Relaxed structures: PbI2 on InSe

In the stack, the two sheets are strained by up to about 3% to share a cell.

The stack (I14In18Pb7Se18), relaxed in r2SCAN+rVV10:
57
Lattice="12.0559 0 0 -6.0279 10.4407 0 0 0 26.7375" pbc="T T F"
Se 0 2.319 7.002
Se 4.019 2.32 7.001
Se 8.037 2.32 7.001
Se -2.01 5.8 7.001
Se 2.01 5.801 7.001
Se 6.028 5.8 7.001
Se -4.019 9.281 7.002
Se 0 9.281 7.001
Se 4.019 9.281 7.002
In 0 0 8.276
In 4.02 0.001 8.275
In 8.035 0 8.275
In -2.01 3.48 8.275
In 2.011 3.482 8.275
In 6.028 3.48 8.273
In -4.018 6.959 8.275
In 0 6.961 8.273
In 4.019 6.959 8.275
In 4.017 0.001 11.064
In 8.037 0.001 11.065
In 2.011 3.479 11.061
In 6.028 3.48 11.066
In 10.046 3.478 11.062
In -0.001 6.962 11.057
In 4.021 6.962 11.062
In 8.035 6.961 11.064
In -6.027 10.439 11.066
Se 0.007 2.321 12.336
Se 4.02 2.323 12.344
Se 8.038 2.318 12.345
Se -2.007 5.792 12.325
Se 2.009 5.807 12.32
Se 6.028 5.801 12.344
Se -4.021 9.278 12.344
Se -0.008 9.278 12.332
Se 4.016 9.284 12.342
I 2.893 0.668 15.959
I 10.636 2.158 15.964
I 6.337 3.65 15.957
I 2.032 5.133 15.982
I -2.276 6.643 15.977
I 5.48 8.123 15.957
I 1.18 9.618 15.969
Pb 0.31 0.169 17.853
Pb 8.061 1.661 17.853
Pb 3.755 3.153 17.854
Pb -0.551 4.644 17.856
Pb 7.198 6.137 17.853
Pb 2.894 7.629 17.855
Pb -1.414 9.119 17.855
I 5.476 1.164 19.743
I 1.17 2.656 19.741
I 8.921 4.148 19.742
I 4.616 5.639 19.742
I 0.31 7.13 19.741
I -3.996 8.623 19.741
I 3.755 10.113 19.741
